Relaxed structures: amorphous SiO2/HfO2 with an oxide layer of 75% Ac and 25% Ta

Each slab has the added oxide between SiO2 below and HfO2 above. Learned potentials melted, quenched and relaxed it. DFT then relaxed only its middle, for up to 12 steps.

A slab (Ac6Hf24O110Si24Ta2), relaxed in r2SCAN:
166
Lattice="10.5 0 0 0 10.5 0 0 0 30" pbc="T T F"
O 3.003 5.303 5.239
O 2.218 7.992 5.272
O 0.328 6.162 5.472
O 0.389 10.054 5.509
O 3.007 0.001 5.802
O 3.948 2.685 5.793
Si 1.937 6.441 5.777
O 8.006 0.011 5.93
O 5.602 4.932 6.019
O 9.13 8.247 5.998
Si 1.809 9.397 6.034
Si 4.059 4.326 6.085
O 8.254 5.712 6.237
Si 9.46 9.825 6.293
Si 9.542 6.713 6.35
Si 3.913 1.186 6.511
O 5.473 0.71 6.667
Si 6.841 5.403 7.016
Si 6.946 0.243 7.173
O 2.064 6.485 7.402
O 3.537 4.511 7.566
O 1.465 8.93 7.597
O 6.519 6.773 7.84
O 9.767 10.467 7.783
O 10.076 6.903 7.877
O 3.166 1.264 7.957
O 6.835 9.361 8.043
O 7.665 1.368 8.125
O 7.048 4.171 8.072
Si 1.074 7.456 8.238
Si 9.141 1.09 8.799
Si 3.014 5.621 8.775
O 4.113 6.813 8.902
Si 6.793 7.977 8.899
O 10.055 2.446 9.035
O 3.548 9.447 9.193
Si 2.918 0.451 9.393
O 1.704 6.718 9.545
O 8.274 7.992 9.547
Si 7.18 4.339 9.784
Si 4.135 8.111 9.879
O 1.378 0.292 9.984
O 3.184 4.606 10.061
O 5.744 8.209 10.106
O 9.167 0.319 10.206
O 5.722 4.03 10.39
Si 9.918 3.126 10.501
O 8.3 3.397 10.488
O 0.385 4.412 10.498
O 7.583 5.799 10.453
O 3.743 1.18 10.553
Si 8.518 7.081 10.845
Si 0.096 0.481 11
O 10.071 6.783 11.076
Si 4.33 4.28 11.167
O 3.478 7.92 11.333
O 10.481 2.015 11.559
Si 0.393 5.53 11.682
O 10.431 9.789 12.087
Si 3.851 1.367 12.181
O 4.052 3.055 12.204
O 4.358 5.562 12.209
O 8.181 8.005 12.164
O 1.797 6.003 12.313
Si 3.231 6.759 12.461
O 5.105 0.581 12.78
O 9.999 4.803 12.815
Si 9.162 9.12 12.927
O 2.56 1.042 13.063
O 8.055 10.102 13.602
O 3.468 7.502 13.842
Ac 5.609 9.076 13.843
O 9.92 8.604 14.242
Si 10.216 4.512 14.417
O 1.151 3.784 14.726
Ac 1.768 9.822 14.659
O 10.206 0.658 14.934
Ac 3.531 3.764 14.864
O 9.073 3.696 15.144
O 10.308 6.034 15.054
Ta 8.859 9.99 15.545
O 4.057 9.323 15.712
O 6.967 9.425 15.873
O 3.679 5.611 16.245
O 1.543 7.806 16.397
Ac 10.471 2.399 16.619
O 4.742 2.812 16.642
O 9.329 8.471 16.66
O 1.692 0.498 16.843
Ta 0.016 6.727 16.759
O 5.606 7.267 16.824
Hf 3.573 7.584 16.802
O 8.722 0.627 17.076
O 8.617 6.151 17.351
Hf 7.389 7.889 17.358
O 0.864 5.171 17.454
Ac 5.189 0.442 17.674
Ac 5.373 4.861 18.004
O 3.264 9.06 18.333
O 7.281 9.371 18.661
O 3.34 6.537 18.813
Hf 1.8 10.449 18.762
O 3.338 1.253 19.04
O 6.985 1.478 19.047
O 10.483 1.653 18.989
O 0.003 7.016 18.965
O 10.403 9.636 18.993
O 6.976 6.896 19.131
Hf 8.724 0.34 19.263
O 7.524 4.187 19.439
Hf 1.573 5.563 19.392
Hf 8.709 5.736 19.407
O 4.997 3.679 20.015
O 2.1 3.767 20
O 10.242 4.571 20.021
O 5.13 9.31 20.241
Hf 3.583 8.051 20.414
Hf 3.539 2.426 20.625
Hf 0.179 2.732 20.64
Hf 6.774 2.695 20.577
Hf 6.789 8.3 20.613
Hf 10.469 8.349 20.596
O 1.859 9.216 20.554
O 8.648 9.446 20.81
O 8.771 1.78 20.983
O 1.683 6.717 21.036
O 5.207 6.924 21.119
O 8.788 6.853 21.067
O 1.695 1.496 21.15
O 5.249 1.468 21.192
O 3.474 2.756 22.749
O 6.971 2.757 22.745
O 10.473 2.759 22.746
O 3.475 8.004 22.732
O 6.978 8.008 22.731
O 10.481 8.005 22.73
O 3.476 0.229 22.936
O 6.975 0.231 22.94
O 10.478 0.231 22.934
O 3.478 5.475 22.932
O 6.976 5.478 22.924
O 10.477 5.477 22.93
Hf 1.726 1.345 23.228
Hf 5.225 1.346 23.232
Hf 8.727 1.346 23.229
Hf 1.728 6.592 23.212
Hf 5.227 6.594 23.211
Hf 8.727 6.595 23.21
Hf 3.477 4.01 24.33
Hf 6.976 4.013 24.326
Hf 10.475 4.011 24.328
Hf 3.476 9.253 24.32
Hf 6.977 9.255 24.322
Hf 10.478 9.254 24.318
O 1.722 2.712 24.703
O 5.228 2.715 24.706
O 8.724 2.717 24.701
O 1.727 5.154 24.746
O 5.228 5.159 24.746
O 8.723 5.16 24.744
O 1.726 7.956 24.688
O 5.23 7.961 24.683
O 8.729 7.962 24.683
O 1.726 10.398 24.75
O 5.223 10.402 24.755
O 8.729 10.403 24.75

A slab (Ac6Hf24O110Si24Ta2), relaxed in r2SCAN:
166
Lattice="10.5 0 0 0 10.5 0 0 0 30" pbc="T T F"
O 5.545 3.432 5.424
O 0.218 3.483 5.419
O 7.656 1.917 5.493
O 2.867 2.865 5.457
O 0.972 0.906 5.556
O 0.403 8.743 5.612
O 8.999 10.304 5.612
O 10.279 6.094 5.73
O 8.203 4.44 5.828
Si 1.363 2.436 5.946
Si 7.058 3.302 6.04
O 2.228 7.192 6.142
Si 0.024 10.211 6.134
Si 9.795 4.607 6.179
Si 4.264 2.882 6.303
Si 7.805 0.562 6.357
Si 0.621 7.326 6.353
O 6.435 10.212 6.353
O 4.045 9.175 6.603
O 4.459 1.349 6.832
Si 5.028 10.358 7.135
Si 3.308 7.849 7.151
O 4.31 6.599 7.441
O 1.403 2.57 7.567
O 6.815 3.069 7.611
O 4.238 3.925 7.561
O 10.083 4.404 7.791
O 0.079 10.281 7.771
O 8.265 0.832 7.902
O 0.199 7.421 7.937
O 2.075 5.135 7.972
Si 3.682 5.298 8.194
Si 1.043 3.939 8.367
O 2.537 8.238 8.54
O 5.268 10.115 8.715
Si 9.358 0.05 8.823
Si 6.714 3.29 9.21
Si 1.102 7.832 9.232
O 8.571 9.378 9.604
O 5.405 2.515 9.733
O 6.724 4.861 9.669
O 3.913 5.597 9.767
O 10 1.137 9.905
O 1.096 3.519 9.904
O 7.943 2.616 9.976
O 1.129 6.477 10.224
O 0.645 9.004 10.191
Si 5.016 9.697 10.232
O 4.393 8.226 10.339
O 7.703 7.131 10.563
O 4.225 0.447 10.872
Si 9.117 2.096 10.916
Si 4.225 6.731 10.891
Si 7.864 8.709 10.915
Si 6.935 5.774 11.002
Si 4.694 2 11.099
O 6.432 9.564 11.068
O 3.398 2.957 11.219
Si 1.817 3.187 11.295
O 9.589 3.449 11.744
Si 1.562 6.189 11.749
O 5.54 6.255 11.658
O 3.044 6.765 11.981
O 8.806 1.069 12.091
O 1.228 1.962 12.15
O 1.604 4.588 12.178
O 7.568 4.952 12.241
O 8.533 8.948 12.339
Ac 0.35 9.988 12.269
O 5.625 2.063 12.383
O 0.59 6.964 12.835
Si 8.687 4.059 12.961
O 2.732 9.81 13.003
Ac 6.945 0.37 13.366
O 9.604 5.076 13.857
O 8.234 2.925 14.023
Si 0.202 6.204 14.254
Ac 1.263 2.885 14.462
Ta 3.249 10.012 14.698
O 5.065 9.683 14.83
O 0.098 0.399 14.976
O 1.509 5.574 15.036
O 3.116 1.34 15.147
O 10.205 7.16 15.472
O 2.304 8.591 15.589
O 6.495 1.632 15.766
O 10.129 3.31 16.043
O 8.361 8.981 16.013
Hf 8.1 2.832 16.114
O 7.078 4.42 16.366
Ac 4.618 3.171 16.532
Hf 9.908 9.986 16.545
Hf 1.803 6.94 16.553
O 3.492 5.855 16.693
O 2.061 3.175 16.885
O 6.14 7.32 16.908
Ac 6.323 9.943 17.037
Ac 8.361 6.558 17.068
O 8.527 0.745 17.407
Ta 0.454 3.329 17.785
O 0.303 8.405 17.758
Hf 4.735 6.643 18.043
O 4.828 1.356 18.123
O 8.889 3.22 18.125
O 0.472 5.329 18.119
O 2.985 7.862 18.095
O 0.283 1.407 18.409
O 5.071 4.682 18.471
O 5.25 8.56 19.047
O 8.414 8.389 19.083
Hf 8.511 1.566 19.356
O 1.429 3.38 19.719
O 6.952 0.114 19.78
O 6.772 6.358 19.835
Hf 10.424 8.514 19.766
O 6.915 2.766 19.888
Hf 5.304 1.331 20
Hf 3.239 8.484 19.965
O 1.613 9.88 19.994
O 1.588 7.161 20.137
Hf 0.95 1.355 20.228
Hf 5.964 4.5 20.163
Hf 0.791 5.383 20.175
Hf 6.802 8.325 20.216
O 9.695 6.567 20.549
O 9.674 10.415 20.466
O 9.668 2.691 20.605
O 4.436 3.129 20.634
O 4.167 6.721 20.559
O 4.167 10.246 20.646
O 0.351 1.391 22.199
O 5.6 1.39 22.197
O 0.353 4.892 22.2
O 5.603 4.892 22.199
O 0.352 8.39 22.198
O 5.602 8.39 22.199
O 3.073 1.389 22.393
O 8.324 1.388 22.392
O 3.073 4.887 22.394
O 8.324 4.888 22.394
O 3.074 8.386 22.394
O 8.323 8.388 22.394
Hf 4.187 3.137 22.682
Hf 9.439 3.137 22.682
Hf 4.189 6.637 22.683
Hf 9.438 6.639 22.683
Hf 4.187 10.138 22.681
Hf 9.437 10.138 22.681
Hf 1.602 1.386 23.782
Hf 6.851 1.386 23.782
Hf 1.602 4.886 23.785
Hf 6.852 4.886 23.784
Hf 1.602 8.385 23.784
Hf 6.852 8.386 23.782
O 0.305 3.14 24.156
O 2.748 3.136 24.208
O 5.556 3.14 24.154
O 7.998 3.136 24.207
O 0.305 6.642 24.158
O 2.747 6.634 24.207
O 5.555 6.64 24.158
O 7.996 6.636 24.206
O 0.306 10.14 24.156
O 2.747 10.136 24.205
O 5.555 10.141 24.155
O 7.997 10.136 24.205

A slab (Ac6Hf24O110Si24Ta2), relaxed in r2SCAN:
166
Lattice="10.5 0 0 0 10.5 0 0 0 30" pbc="T T F"
O 1.528 5.65 5.35
O 10.086 7.745 5.449
O 7.409 8.107 5.537
O 4.692 8.739 5.49
O 2.846 0.21 5.598
O 0.362 1.265 5.625
O 2.357 2.89 5.551
O 3.949 4.829 5.974
Si 0.961 7.053 6.031
O 2.122 8.178 5.969
O 8.904 10.155 6.019
Si 1.901 1.433 6.113
Si 2.369 4.428 6.104
Si 8.849 8.543 6.17
Si 3.306 9.261 6.197
O 8.444 2.309 6.25
O 6.804 4.389 6.263
Si 5.981 8.136 6.301
Si 9.491 1.085 6.47
Si 5.364 5.053 6.744
O 5.612 6.641 6.784
Si 8.04 3.655 7.074
O 9.398 4.539 7.325
O 0.579 6.617 7.548
O 1.598 4.3 7.56
O 6.166 9.104 7.608
O 1.927 1.31 7.746
O 8.875 8.168 7.744
O 3.611 9.394 7.796
O 9.86 1.13 8.057
Si 0.256 5.11 8.063
O 5.057 4.369 8.175
O 7.438 3.297 8.551
Si 4.966 9.235 8.687
Si 0.757 1.27 8.862
Si 9.78 8.861 9.107
O 0.496 9.958 9.12
Si 6.094 3.811 9.277
O 0.336 5.085 9.65
O 4.662 7.941 9.631
O 5.19 0.002 9.665
O 10.465 7.63 9.913
O 5.291 2.623 10.013
O 8.557 9.348 10.129
O 0.857 2.001 10.242
O 6.574 4.932 10.292
Si 0.833 6.404 10.466
O 2.462 6.55 10.498
Si 5.721 1.207 10.591
O 7.354 1.116 10.667
Si 3.889 7.293 10.902
Si 8.008 10.284 11.295
O 4.99 6.393 11.674
Si 6.424 5.592 11.755
O 7.805 6.523 11.836
O 0.159 6.08 11.908
O 3.444 8.391 11.977
O 5.207 1.12 12.139
O 6.862 9.674 12.336
O 9.138 0.211 12.448
Si 9.267 6.683 12.488
O 2.365 0.159 12.639
Ac 0.751 1.81 12.666
O 9.559 8.245 12.721
O 6.368 4.59 12.971
Si 3.111 9.39 13.175
Si 5.853 0.115 13.252
O 9.364 3.339 13.566
Si 9.337 9.539 13.62
O 4.601 9.762 13.897
O 9.285 5.985 13.952
Si 9.976 4.542 14.4
O 0.167 10.063 14.379
O 1.115 4.327 14.45
O 2.432 8.63 14.457
O 6.42 0.904 14.56
O 8.242 9.263 14.772
Ac 6.921 3.478 14.938
O 2.089 1.697 15.062
O 4.257 3.121 15.518
Ta 2.394 3.447 15.686
O 0.474 7.333 15.843
Ta 1.01 9.015 15.823
O 9.31 4.654 15.888
O 6.295 6.009 15.927
O 8.804 1.765 16.075
Ac 4.268 0.726 16.218
Hf 8.083 0.069 16.401
Ac 4.243 6.936 16.357
Ac 8.39 6.95 16.357
O 2.837 5.099 16.73
O 9.817 9.508 16.919
O 6.228 9.694 16.924
O 2.544 9.389 16.957
O 1.734 2.92 17.399
O 7.032 3.136 17.485
Ac 9.591 3.467 17.877
O 8.046 0.24 18.611
O 7.88 5.384 18.615
O 4.541 5.517 18.625
O 4.43 8.146 18.62
O 7.972 8.138 18.612
O 4.363 0.193 18.744
O 4.408 2.937 18.66
Hf 2.742 4.27 18.738
O 0.932 8.054 18.745
O 0.912 5.161 18.787
O 0.926 0.12 18.881
Hf 6.121 4.116 18.891
Hf 6.18 9.284 18.978
Hf 9.768 9.249 19.076
Hf 2.619 9.266 19.106
O 9.646 2.389 20.059
O 2.459 2.592 20.126
Hf 4.356 1.561 20.194
O 6.338 2.553 20.246
Hf 0.854 6.518 20.249
Hf 7.931 1.321 20.35
Hf 7.992 6.57 20.254
Hf 4.462 6.716 20.298
Hf 0.904 1.393 20.378
O 6.216 7.793 20.406
O 2.706 7.795 20.496
O 9.667 7.781 20.468
O 2.785 5.259 20.646
O 6.223 0.014 20.66
O 6.186 5.259 20.726
O 2.719 0.083 20.753
O 9.653 5.322 20.804
O 9.621 10.448 20.778
O 0.936 1.159 22.395
O 4.437 1.158 22.397
O 7.939 1.16 22.396
O 0.939 6.407 22.395
O 4.438 6.408 22.392
O 7.937 6.41 22.394
O 0.942 3.882 22.591
O 4.44 3.881 22.592
O 7.94 3.883 22.59
O 0.944 9.133 22.593
O 4.44 9.131 22.592
O 7.94 9.133 22.591
Hf 2.691 4.996 22.879
Hf 6.19 4.997 22.878
Hf 9.691 4.996 22.877
Hf 2.693 10.246 22.882
Hf 6.19 10.247 22.881
Hf 9.692 10.246 22.879
Hf 0.94 2.41 23.98
Hf 4.44 2.411 23.981
Hf 7.941 2.411 23.98
Hf 0.941 7.66 23.979
Hf 4.44 7.659 23.979
Hf 7.939 7.66 23.979
O 2.692 6.367 24.349
O 6.188 6.367 24.349
O 9.689 6.364 24.349
O 2.688 1.118 24.351
O 6.19 1.118 24.351
O 9.691 1.114 24.352
O 2.691 3.559 24.409
O 6.191 3.558 24.406
O 9.69 3.556 24.402
O 2.691 8.808 24.411
O 6.19 8.808 24.407
O 9.691 8.805 24.402

A slab (Ac6Hf24O110Si24Ta2), relaxed in r2SCAN:
166
Lattice="10.5 0 0 0 10.5 0 0 0 30" pbc="T T F"
O 2.196 9.582 5.218
O 3.457 1.497 5.357
O 4.907 9.695 5.377
O 2.229 6.995 5.503
O 3.56 4.339 5.6
O 10.252 8.343 5.733
Si 3.481 10.419 5.788
Si 1.383 8.343 5.937
O 7.583 8.795 5.988
Si 3.714 2.834 6.287
Si 2.72 5.62 6.267
O 10.402 2.577 6.498
Si 6.082 9.27 6.453
O 9.355 0.16 6.573
O 1.267 4.969 6.588
Si 9.071 9.065 6.644
O 5.261 2.635 6.807
O 6.335 0.138 7.268
Si 0.986 3.529 7.262
O 5.471 8.047 7.317
Si 9.438 1.567 7.354
O 2.467 2.821 7.384
O 3.37 10.364 7.429
O 7.912 2.169 7.507
O 3.667 6.087 7.513
O 1.453 8.596 7.543
Si 6.341 1.71 7.623
O 9.073 8.654 8.233
Si 4.519 7.212 8.326
Si 2.511 9.425 8.447
O 0.241 3.894 8.635
O 10.253 1.353 8.748
O 9.43 6.233 8.973
O 3.45 8.221 9.037
O 6.003 1.991 9.195
O 5.381 6.51 9.463
Si 9.554 7.702 9.451
O 1.991 10.361 9.638
Si 0.027 2.671 9.693
Ac 7.424 5.397 10.015
O 0.395 7.808 10.395
O 3.763 1.672 10.51
O 2.208 5.742 10.539
O 8.31 7.898 10.501
O 1.248 2.227 10.634
Si 5.22 2.396 10.571
O 9.307 3.209 10.624
Si 2.316 1.014 10.727
O 5.256 3.97 10.832
Si 0.973 6.466 11.182
O 6.805 9.733 11.491
O 10.262 5.456 11.652
Ac 4.211 6.06 11.832
Si 7.475 8.29 11.815
O 5.973 1.693 11.854
Si 9.452 4.108 12.017
O 6.514 7.048 12.046
O 2.154 0.327 12.194
O 7.963 4.523 12.39
Si 6.011 0.216 12.473
O 1.574 7.022 12.635
O 4.562 10.035 12.641
O 10.18 3.18 13.101
O 8.492 8.608 13.051
O 9.845 0.498 13.28
Si 3.134 10.251 13.337
Si 9.466 9.536 13.903
O 6.661 0.267 13.953
O 2.75 8.806 13.974
Si 9.894 1.943 14.079
Si 1.517 7.73 14.087
O 4.844 5.717 14.152
O 0.203 8.636 14.299
O 3.208 0.807 14.57
O 8.351 2.087 14.724
Ac 6.812 4.633 14.698
Si 7.596 0.701 15.183
O 0.429 2.024 15.261
O 1.655 6.687 15.284
O 8.753 9.994 15.352
O 7.086 6.366 16.301
Ta 3.021 0.251 16.381
O 4.36 9.435 16.355
O 6.824 0.846 16.546
O 5.246 3.916 16.469
O 10.277 4.447 16.549
Ac 4.44 6.649 16.479
O 1.379 9.958 16.557
O 2.251 2.07 17.015
Ta 0.461 2.794 17.119
Hf 0.965 6.134 17.178
O 9.818 7.561 17.232
O 2.422 4.677 17.352
O 9.738 1.371 17.538
Hf 10.007 9.681 17.477
Hf 3.864 3.271 17.637
O 4.283 1.082 17.711
O 2.378 7.454 17.694
Hf 5.816 10.138 17.797
Hf 7.919 7.043 17.949
O 6.047 8.122 18.006
O 8.203 9.433 18.358
O 8.051 5.248 18.936
O 4.986 5.82 18.898
O 0.252 3.4 18.973
O 0.565 9.439 19.092
O 3.955 9.173 19.211
Ac 8.058 2.636 19.321
O 0.791 6.25 19.424
O 6.434 0.614 19.456
O 4.285 3.189 19.524
Hf 2.134 8.018 19.61
Hf 5.235 7.68 19.93
O 7.54 7.52 20.007
O 1.743 1.413 20.364
O 9.088 0.871 20.452
Hf 0.658 4.598 20.526
O 3.372 6.814 20.537
Hf 7.817 9.674 20.512
Ac 4 0.821 20.602
Hf 4.349 4.917 20.669
Hf 0.476 0.077 20.838
Hf 7.531 5.62 20.914
O 6.25 3.938 21.097
O 2.446 4.133 21.23
O 9.275 4.19 21.196
O 5.934 9.189 21.218
O 2.146 9.274 21.232
O 9.483 8.981 21.317
O 5.753 6.366 21.381
O 0.659 5.146 22.909
O 4.158 5.145 22.911
O 7.66 5.147 22.91
O 0.658 10.395 22.892
O 4.155 10.393 22.891
O 7.657 10.394 22.893
O 0.66 2.623 23.1
O 4.163 2.621 23.1
O 7.662 2.623 23.102
O 0.659 7.868 23.092
O 4.16 7.869 23.094
O 7.659 7.868 23.093
Hf 2.412 3.737 23.396
Hf 5.911 3.737 23.397
Hf 9.41 3.739 23.396
Hf 2.41 8.986 23.376
Hf 5.91 8.985 23.376
Hf 9.41 8.984 23.376
Hf 0.661 1.148 24.479
Hf 4.161 1.147 24.479
Hf 7.662 1.148 24.48
Hf 0.659 6.404 24.489
Hf 4.159 6.405 24.49
Hf 7.659 6.405 24.49
O 2.411 10.36 24.844
O 5.908 10.36 24.843
O 9.413 10.358 24.844
O 2.411 2.298 24.916
O 5.913 2.298 24.918
O 9.411 2.297 24.918
O 2.408 5.113 24.865
O 5.909 5.113 24.864
O 9.408 5.113 24.865
O 2.409 7.554 24.909
O 5.909 7.555 24.911
O 9.409 7.554 24.911

A slab (Ac6Hf24O110Si24Ta2), relaxed in r2SCAN:
166
Lattice="10.5 0 0 0 10.5 0 0 0 30" pbc="T T F"
O 2.8 1.732 5.324
O 3.78 4.45 5.418
O 2.109 9.531 5.557
O 5.702 6.305 5.673
O 2.849 6.98 5.75
Si 3.501 2.99 6.107
Si 4.111 5.93 6.068
O 8.087 7.658 6.143
Si 2.239 0.499 6.255
Si 1.842 8.138 6.398
O 8.111 5.045 6.545
Si 7.133 6.383 6.545
O 0.204 7.961 6.455
O 4.866 2.257 6.597
O 0.777 1.049 6.682
O 9.102 10.183 6.66
Si 9.228 8.556 6.912
O 8.94 2.442 6.97
Si 9.775 1.052 7.269
O 2.535 3.349 7.371
O 3.264 0.193 7.536
Si 8.142 3.76 7.57
O 4.159 5.885 7.692
O 6.579 3.515 7.848
O 2.259 8.384 7.967
Si 5.511 2.351 8.071
O 6.653 6.576 8.087
O 4.837 8.443 8.101
Si 3.508 9.333 8.43
Si 5.133 6.892 8.536
O 8.918 8.432 8.503
O 6.283 1.079 8.717
O 9.939 0.973 8.889
Si 2.794 3.078 8.941
O 4.367 2.756 9.14
O 8.663 4.085 9.081
O 1.966 1.687 9.378
O 2.238 4.281 9.837
Si 0.668 0.854 9.91
Si 9.382 9.151 9.912
O 0.46 9.696 10.013
O 3.612 9.736 10.009
O 5.018 6.599 10.105
Si 7.02 0.821 10.153
O 8.159 10.194 10.213
Si 8.038 3.777 10.581
O 7.604 2.217 10.687
O 6.616 4.592 10.876
O 5.855 0.296 11.136
O 9.291 8.113 11.139
O 0.199 1.486 11.276
Si 5.325 5.513 11.283
Si 4.446 10.072 11.371
Si 2.286 4.48 11.463
O 9.257 3.967 11.641
O 3.862 4.921 11.697
O 1.005 5.47 11.848
O 4.73 8.702 12.2
O 3.596 0.577 12.33
O 2.063 3.146 12.287
Si 10.067 5.035 12.59
O 8.855 6.125 12.645
O 5.754 6.3 12.639
Si 8.832 7.717 12.632
O 7.327 8.373 12.917
Ta 0.951 1.673 13.035
Si 5.777 7.854 13.127
O 0.804 10.324 13.295
O 9.743 8.224 13.843
Si 3.81 1.078 13.889
O 9.967 2.158 13.893
O 4.871 2.323 14.062
O 10.463 4.775 14.138
Ac 8.877 0.039 14.361
O 2.388 1.631 14.407
Ac 1.751 8.338 14.406
O 5.316 7.828 14.65
O 2.413 5.945 14.768
O 4.115 10.357 14.864
O 6.871 1.04 15.188
Si 5.862 2.258 15.366
Ac 4.567 5.628 15.638
O 6.405 3.751 15.776
Ta 0.963 4.979 15.832
O 10.438 0.338 16.204
O 1.919 3.462 16.174
O 0.539 7.049 16.19
O 8.151 9.358 16.489
O 2.526 8.882 16.667
Ac 5.566 9.644 16.699
O 5.097 1.929 16.802
Ac 2.206 1.161 16.947
O 9.911 4.654 17.007
Ac 8.718 7.029 16.971
O 5.943 7.141 17.169
O 2.162 5.59 17.485
Hf 9.431 10.379 17.813
Hf 6.295 3.322 17.922
Hf 1.666 7.63 17.89
O 4.781 4.688 18.035
O 10.348 8.753 18.239
O 8.133 2.556 18.4
O 7.406 5.028 18.539
O 3.982 0.084 18.557
O 7.426 0.005 18.811
O 0.34 1.104 18.77
O 10.454 6.32 18.841
O 3.611 6.981 18.785
Hf 5.913 6.407 19.003
Hf 9.438 4.325 19.07
Hf 2.949 4.731 19.144
O 7.748 7.562 19.299
O 3.034 2.698 19.364
O 0.889 3.852 19.408
O 5.805 2.426 19.687
Hf 4.072 1.138 20.113
O 1.783 8.184 20.064
Hf 7.632 1.598 20.197
O 5.435 8.076 20.271
Hf 7.185 9.12 20.327
Hf 0.783 2.079 20.376
O 4.725 5.543 20.518
O 9.318 2.654 20.555
Hf 0.242 6.968 20.61
Hf 3.588 7.413 20.72
O 2.021 5.78 20.828
O 5.783 0.151 20.891
O 2.186 0.652 20.906
O 9.282 5.464 20.852
O 8.781 10.413 20.871
O 0.308 3.781 22.466
O 3.808 3.78 22.462
O 7.308 3.779 22.464
O 0.307 9.031 22.462
O 3.809 9.029 22.463
O 7.308 9.03 22.464
O 0.308 1.058 22.66
O 3.809 1.056 22.659
O 7.309 1.057 22.66
O 0.31 6.309 22.657
O 3.809 6.307 22.661
O 7.31 6.306 22.66
Hf 2.058 5.195 22.948
Hf 5.558 5.195 22.948
Hf 9.059 5.194 22.948
Hf 2.057 10.445 22.945
Hf 5.559 10.444 22.947
Hf 9.057 10.445 22.947
Hf 0.309 2.53 24.048
Hf 3.809 2.53 24.046
Hf 7.308 2.532 24.048
Hf 0.309 7.779 24.046
Hf 3.809 7.78 24.047
Hf 7.31 7.779 24.047
O 2.062 3.825 24.42
O 5.554 3.825 24.421
O 9.055 3.826 24.422
O 2.057 9.075 24.418
O 5.558 9.074 24.421
O 9.057 9.075 24.42
O 2.058 1.384 24.471
O 5.558 1.384 24.472
O 9.059 1.386 24.473
O 2.057 6.634 24.473
O 5.559 6.634 24.472
O 9.061 6.634 24.473
